Relaxed structures from a DFT study of interstitial H near the interface of amorphous HfO2 on amorphous InGaZnO4

They can include metastable forms and reference structures, such as a clean host or a free molecule. Learned potentials proposed many of the starting structures, and made any amorphous part.

A periodic cell (Ga40HHf80In40O320Zn40, charge -1), relaxed in HSE06:
521
Lattice="11 11 0 -11 11 0 0 0 26.3517" pbc="T T T"
O -4.966 8.416 0.104
O 6.058 8.421 0.144
O -3.149 11.981 0.068
O 7.892 12.104 0.059
In -9.321 9.322 0.23
In 1.737 9.316 0.242
O 4.394 5.708 0.416
O 4.352 16.747 0.422
O -5.853 11.102 0.48
O 5.187 11.097 0.48
Ga 0.849 4.326 0.715
O -7.591 8.297 0.652
O 3.446 8.278 0.659
Ga 0.896 15.321 0.739
In -1.416 2.104 0.914
O -0.611 5.606 0.867
In -1.513 13.153 0.861
Zn -5.777 13.032 1.003
Zn 5.222 13.037 1.006
O -0.548 16.605 0.952
O 0.149 18.992 1.022
O 0.197 7.971 1.124
O -3.346 9.738 1.53
O 7.633 9.821 1.542
Zn 6.945 7.433 1.589
Zn -4.028 7.516 1.598
O -3.821 5.435 1.67
O -3.813 16.385 1.681
In -6.195 9.567 1.801
In 4.867 9.56 1.814
In -1.324 20.493 1.832
In -1.292 9.546 1.862
O -10.285 10.304 1.857
O 0.753 10.289 1.853
In -9.119 12.028 1.919
In 1.884 12.037 1.92
O 0.742 2.827 1.983
O 1.841 5.361 1.97
O 0.811 13.854 2.028
O 1.869 16.36 1.994
Zn -3.743 11.565 2.056
Zn 7.262 11.62 2.086
Ga -2.002 5.515 2.203
In 3.633 6.606 2.152
O -7.364 13.148 2.212
O 3.651 13.142 2.22
Ga -1.997 16.489 2.21
In 3.603 17.62 2.191
O -2.218 7.436 2.319
O -2.247 18.432 2.308
O -4.395 13.402 2.376
O 6.59 13.433 2.389
Ga 0.585 17.741 2.352
Ga 0.652 6.766 2.463
O -1.766 3.689 2.628
O -1.753 11.865 2.64
O -1.762 14.646 2.631
O 9.226 11.933 2.699
O 5.339 7.729 2.784
O -5.671 7.753 2.767
O -7.819 10.431 2.835
O 3.215 10.431 2.815
Zn 2.948 3.785 2.898
Zn 2.94 14.772 2.91
Zn -4.821 15.204 2.899
Zn 6.177 15.236 2.88
O 1.993 7.817 3.11
O 1.908 18.815 3.055
O -5.158 10.832 3.39
O 5.85 10.839 3.417
O 4.498 4.896 3.469
O 4.499 15.899 3.472
O -0.528 5.929 3.632
Ga -9.414 9.593 3.55
Ga 1.653 9.608 3.565
O -0.551 16.93 3.632
Zn -6.775 11.918 3.71
Zn 4.236 11.921 3.713
In 0.093 3.847 3.787
Zn -2.856 13.442 3.823
Zn 8.152 13.476 3.837
In 0.102 14.865 3.794
O -0.72 9.29 3.924
O -0.732 20.29 3.907
O -9.801 11.607 4.101
O 1.224 11.585 4.099
O -3.357 5.98 4.535
In -1.9 7.59 4.509
O -3.359 16.973 4.542
In -1.899 18.58 4.505
O 1.983 4.003 4.582
In -0.808 11.367 4.579
In 10.173 11.36 4.587
O 1.989 15.001 4.609
In -5.228 7.173 4.723
In 5.775 7.157 4.74
Ga -4.166 10.365 4.836
Ga 6.835 10.355 4.86
O 3.657 17.852 4.93
O 3.671 6.833 4.978
O -3.736 8.633 4.976
O 7.264 8.62 4.992
O -4.218 14.251 5.044
O 6.791 14.252 5.068
O -0.807 2.647 5.193
O -2.826 11.65 5.23
O -0.781 13.631 5.188
O 8.173 11.632 5.263
O -8.977 9.414 5.41
O 2.054 9.418 5.43
O -7.263 12.679 5.406
O 3.742 12.671 5.414
In 3.614 4.835 5.549
In 3.619 15.854 5.542
Ga -3.758 4.813 5.896
Ga -3.753 15.798 5.898
Ga -8.018 8.025 6.122
In -9 11.602 6.076
In 2.013 11.602 6.088
Zn -5.566 13.142 6.059
Zn 5.436 13.139 6.067
Ga 2.993 8.018 6.151
O -5.38 5.622 6.3
O -5.025 11.075 6.321
O 5.974 11.066 6.346
O -5.376 16.592 6.318
O -1.1 7.491 6.458
O -0.049 10.736 6.491
O -1.101 18.489 6.458
O -0.057 21.733 6.496
O -6.271 8.475 6.716
O 4.735 8.468 6.748
Zn 0.367 8.787 6.749
Zn 0.364 19.783 6.75
Ga -0.376 3.041 6.939
Ga -0.363 14.036 6.934
Ga -3.264 11.964 7.077
Ga 7.729 11.957 7.096
O 0.053 4.753 7.437
O -2.691 4.895 7.406
O 1.796 7.426 7.394
O 0.06 15.75 7.432
O -2.682 15.884 7.403
O 1.806 18.424 7.379
Ga -6.138 10.144 7.461
Ga 4.863 10.139 7.487
O 0.989 1.911 7.594
O 3.271 4.505 7.569
Ga -1.253 6.084 7.583
O 0.994 12.907 7.603
O 3.287 15.514 7.563
Ga -1.249 17.079 7.58
Zn -5.465 6.971 7.722
Zn 5.546 6.954 7.728
O -7.885 10.695 7.687
O 3.119 10.7 7.708
O -4.529 13.229 7.706
O 6.463 13.225 7.721
O -1.815 2.161 7.771
O -1.81 13.159 7.759
Zn 1.725 5.607 8.094
O -2.555 10.587 8.075
O 8.442 10.589 8.103
Zn 1.733 16.605 8.083
In -0.616 11.376 8.429
In 10.385 11.375 8.433
O -3.837 7.293 8.693
O 7.17 7.28 8.703
O 0.577 9.529 8.838
O 0.58 20.524 8.836
In -3.21 3.451 8.925
In -3.203 14.446 8.925
O -5.27 10.406 9.029
Zn 2.025 2.26 9.147
O 5.731 10.401 9.057
Ga -8.642 9.991 9.248
Zn 2.025 13.255 9.159
Ga 4.193 4.532 9.251
O 4.497 6.428 9.262
O -0.774 6.66 9.329
In -3.462 9.2 9.269
In 7.542 9.187 9.28
Ga 2.354 9.989 9.26
Ga 4.194 15.536 9.252
O 4.495 17.439 9.257
O -0.769 17.657 9.326
Zn -5.5 12.383 9.444
Zn 5.497 12.388 9.454
O -7.07 13.682 9.541
O 3.926 13.687 9.549
O -7.387 8.904 10.016
O 3.613 8.898 10.015
O -4.901 15.477 9.995
O 6.095 15.486 9.992
O 2.381 5.396 10.109
Ga -0.12 8.319 10.06
O 2.387 16.393 10.106
Ga -0.116 19.315 10.061
O -8.857 11.468 10.265
O 2.144 11.464 10.28
O -3.83 12.955 10.292
O 7.167 12.963 10.298
O -0.916 11.901 10.391
O 10.085 11.902 10.394
In -4.689 6.602 10.545
Ga 3.142 7.129 10.545
Ga 3.142 18.131 10.54
O -2.014 3.96 10.615
In 6.312 6.591 10.553
O -1.742 9.012 10.595
O -2.003 14.956 10.61
O -1.737 20.003 10.602
Ga -1.396 5.684 10.785
Ga -1.393 16.683 10.782
O 1.354 2.753 10.934
O 1.351 13.752 10.943
O 1.371 7.894 11.066
O -4.535 8.778 11.083
O 6.464 8.765 11.091
Ga -6.104 9.836 11.108
Ga 4.9 9.837 11.101
O 1.375 18.89 11.066
O -5.981 11.663 11.29
O 5.02 11.665 11.3
In -2.672 11.682 11.379
In 8.326 11.683 11.376
Zn -10.357 11.621 11.549
Ga 1.692 4.405 11.63
O -2.843 6.436 11.61
Zn 0.638 11.618 11.552
In -7.626 12.846 11.558
In 3.374 12.848 11.568
Ga 1.693 15.407 11.629
O -2.84 17.427 11.614
Zn -4.229 14.362 11.697
Zn 6.778 14.37 11.697
O -0.017 5.204 11.899
O -6.47 6.733 11.863
O 4.529 6.727 11.87
O -0.012 16.21 11.899
O 3.478 3.916 12.145
O 3.476 14.92 12.153
In -1.144 3.25 12.48
In -2.421 8.453 12.536
In -1.142 14.251 12.479
In -2.422 19.45 12.543
O 0.281 9.956 12.562
O 0.291 20.959 12.56
O -6.763 9.423 12.798
O 4.231 9.418 12.788
Ga 4.451 5.22 12.891
O -3.067 13.179 12.898
O 7.937 13.179 12.898
Ga 4.451 16.23 12.887
Ga 1.04 8.329 12.952
O -2.921 10.511 13.014
O 8.073 10.511 13.008
Ga 1.046 19.331 12.953
O -4.829 15.528 13.147
O 6.174 15.536 13.145
O -0.214 1.579 13.185
O -0.222 12.576 13.188
O -0.621 7.487 13.346
O -8.359 12.034 13.314
O 2.638 12.032 13.32
O 1.999 6.709 13.446
O 2.003 17.712 13.446
O -0.618 18.492 13.35
Zn -5.467 8.287 13.517
Zn 5.527 8.277 13.501
O 1.166 3.928 13.587
O 1.16 14.926 13.59
Zn -3.253 5.804 13.713
Zn -3.256 16.797 13.708
O -3.768 7.645 13.832
O 7.226 7.639 13.832
O -1.613 4.621 13.988
Zn -0.712 10.735 13.957
Zn 10.3 10.738 13.955
O -1.608 15.62 13.987
Hf 0.223 5.735 14.126
Zn 3.266 10.334 14.143
Hf 0.225 16.738 14.126
Zn -7.732 10.344 14.151
Hf 1.441 2.136 14.468
Hf 1.434 13.134 14.467
Hf -3.569 11.985 14.638
Hf 7.43 11.98 14.631
O 4.253 5.529 14.715
O 1.842 8.867 14.736
O 4.258 16.536 14.712
O 1.849 19.872 14.735
O -5.333 13.278 15.105
O 5.661 13.272 15.082
Hf 2.983 7.156 15.262
O -6.281 8.225 15.341
O 4.714 8.219 15.331
Hf 2.986 18.162 15.264
O -2.024 10.903 15.385
O 8.98 10.905 15.376
Hf -5.338 15.256 15.423
Hf 5.665 15.251 15.404
O -10.32 11.334 15.506
O 0.672 11.328 15.51
O -3.651 16.192 15.649
O -3.655 5.199 15.661
O -4.897 10.847 15.735
O 6.098 10.84 15.721
O -2.55 13.368 15.721
O 8.443 13.369 15.719
O 1.648 5.679 15.822
O -8.11 13.634 15.846
O 2.881 13.632 15.844
O 1.648 16.687 15.819
O 0.104 2.807 15.927
O -0.795 6.022 15.909
O 0.108 13.802 15.938
O -0.794 17.021 15.91
O 3.351 10.754 16.048
O -7.643 10.763 16.054
Hf -1.812 4.283 16.195
Hf -1.814 15.286 16.196
Hf 4.528 12.273 16.528
Hf -0.987 1.173 16.571
Hf -0.988 12.169 16.577
Hf -6.462 12.275 16.552
Hf 1.314 9.745 16.713
Hf -9.683 9.753 16.717
Hf 5.848 9.044 16.781
Hf -5.149 9.052 16.793
O 7.518 8.047 16.935
O -3.478 8.051 16.938
O 2.405 7.868 17.131
O -0.188 8.266 17.132
O 2.409 18.876 17.132
O -0.185 19.269 17.121
O 5.391 15.299 17.338
Hf 0.602 6.418 17.446
O -5.593 15.32 17.361
Hf 0.601 17.421 17.443
Hf 1.779 3.369 17.479
Hf 1.764 14.359 17.482
O -0.112 4.347 17.651
O -0.119 15.345 17.66
O -0.509 10.61 17.807
O 10.497 10.616 17.795
O -5.893 7.429 17.927
O 5.103 7.422 17.919
O -2.687 4.627 17.956
O 5.855 12.483 18.038
O -2.692 15.633 17.953
Hf -1.951 8.76 18.139
O -5.127 12.498 18.063
Hf -1.949 19.764 18.126
Hf -4.248 6.118 18.167
Hf -4.25 17.122 18.187
O -1.656 1.971 18.3
O -8.734 10.282 18.348
O 2.264 10.272 18.344
O -1.666 12.97 18.305
O -7.509 13.304 18.265
O 3.476 13.291 18.256
O 2.108 5.162 18.55
O 5.103 9.934 18.511
O -5.895 9.95 18.516
O 7.962 10.407 18.539
O 2.102 16.159 18.546
O 1.05 2.002 18.648
O -3.038 10.401 18.555
O 1.038 12.984 18.653
Hf -7.456 8.519 19.021
Hf 3.547 8.51 19.015
O -2.863 7.192 19.207
Hf -5.76 14.238 19.19
Hf 5.222 14.223 19.155
O -2.86 18.209 19.215
Hf -1.159 3.759 19.3
O -0.402 6.147 19.32
Hf -1.172 14.756 19.307
O -0.41 17.157 19.316
Hf -1.314 11.401 19.649
Hf 9.682 11.391 19.648
O -5.158 5.299 19.701
O 1.671 7.778 19.688
Hf 6.314 11.257 19.739
Hf 2.565 11.846 19.68
Hf -8.431 11.861 19.685
O -5.136 16.315 19.737
O 1.671 18.786 19.682
Hf -4.68 11.271 19.756
O -0.995 20.037 19.928
O -1.009 9.004 19.961
O 6.841 13.517 20.173
O -4.149 13.552 20.217
Hf 1.386 5.774 20.377
O -6.429 12.296 20.379
O 4.563 12.279 20.364
Hf 1.376 16.785 20.369
O -2.355 4.763 20.526
O -2.37 15.767 20.515
O 4.263 7.606 20.649
O -7.988 9.941 20.606
O 2.995 9.93 20.61
O -10.438 11.203 20.587
O 0.543 11.174 20.611
O -1.277 2.179 20.745
O 0.421 4.041 20.72
O -6.741 7.603 20.658
O 0.419 15.045 20.718
O -1.263 13.178 20.753
O 4.174 14.836 20.79
O -6.801 14.853 20.826
Hf -1.735 6.665 20.915
O -2.887 11.171 20.915
O 8.094 11.166 20.907
Hf -1.736 17.657 20.917
Hf 0.803 9.128 21.038
Hf 0.796 20.157 21.034
O -5.007 9.927 21.438
O 5.988 9.921 21.432
O -8.715 13.023 21.383
O 2.286 13.008 21.375
Hf 4.691 5.769 21.648
Hf 4.661 16.729 21.599
Hf -3.473 3.562 21.742
O 0.165 7.031 21.744
O 0.154 18.046 21.734
Hf -3.481 14.63 21.799
Hf 0.392 2.228 21.871
O -3.071 7.821 21.86
Hf 0.401 13.231 21.873
O -3.044 18.832 21.878
O 2.544 5.929 21.992
O 2.534 16.938 21.981
O -4.495 5.222 22.278
Hf -6.818 9.233 22.252
Hf 4.179 9.233 22.255
Hf 4.132 13.339 22.321
Hf -6.868 13.353 22.336
O -4.456 16.302 22.343
Hf -3.095 9.772 22.38
Hf 7.885 9.782 22.388
O -0.902 20.678 22.472
O 2.077 8.695 22.601
O -0.926 9.559 22.567
O 2.085 19.689 22.578
O -2.059 5.617 22.846
O -6.965 11.234 22.841
O 4.047 11.239 22.843
O -2.006 16.536 22.839
O -4.842 13.447 22.907
O 6.165 13.448 22.883
O -5.912 7.396 23.083
O 4.957 7.403 23.089
O -2.27 2.877 23.224
O 4.163 4.307 23.242
O 4.144 15.292 23.207
O -2.309 13.891 23.275
O 0.607 0.813 23.449
Hf 1.508 17.973 23.445
O 0.405 3.386 23.524
Hf 1.556 6.965 23.455
O 0.618 11.804 23.453
O 0.407 14.366 23.533
Hf -3.757 6.73 23.558
Hf -3.546 17.77 23.648
O -2.492 11.115 24.002
O 8.483 11.088 24.012
H -1.675 18.774 24.004
O -3.746 8.764 24.098
O 7.103 8.806 24.114
Hf -1.306 4.416 24.322
Hf 10.385 10.384 24.343
O -7.749 13.114 24.303
O 3.25 13.12 24.287
Hf -0.6 10.416 24.369
Hf -1.295 15.371 24.388
O -7.048 9.27 24.489
O 3.955 9.298 24.518
O 0.099 6.025 24.573
O -4.894 11.279 24.578
O 6.106 11.367 24.598
Hf -3.685 12.94 24.569
Hf 7.328 13.01 24.566
O 0.125 16.975 24.609
O 2.956 6.351 24.73
O 2.947 17.352 24.678
O 0.626 19.664 24.845
O -5.118 5.865 24.883
O 0.624 8.64 24.895
Hf -6.892 11.235 24.87
Hf 4.12 11.259 24.873
O -5.016 16.943 24.899
Hf 1.186 2.045 24.999
Hf 1.204 13.053 25.01
Hf 3.969 4.365 25.201
O -2.501 6.389 25.237
Hf 3.984 15.373 25.173
Hf -6.438 7.432 25.31
Hf 4.623 7.446 25.268
O -2.479 17.05 25.367
O -2.802 3.661 25.524
O -2.727 14.45 25.681
Hf -0.919 18.291 25.726
Hf -0.832 7.277 25.847
Hf -3.724 9.995 25.786
Hf 7.256 10.059 25.797
O -5.448 14.101 25.753
O 5.54 14.107 25.759
O -0.214 0.784 25.895
O -0.292 3.321 25.93
O -1.695 9.243 25.885
O 9.27 9.305 25.938
O -0.23 11.806 25.91
O 2.23 3.685 26.004
O -0.233 14.327 25.958
O 2.269 14.678 26.012
O -8.637 11.38 26.121
O 2.368 11.391 26.123
Zn -4.182 4.825 26.233
Zn -4.121 15.776 26.209
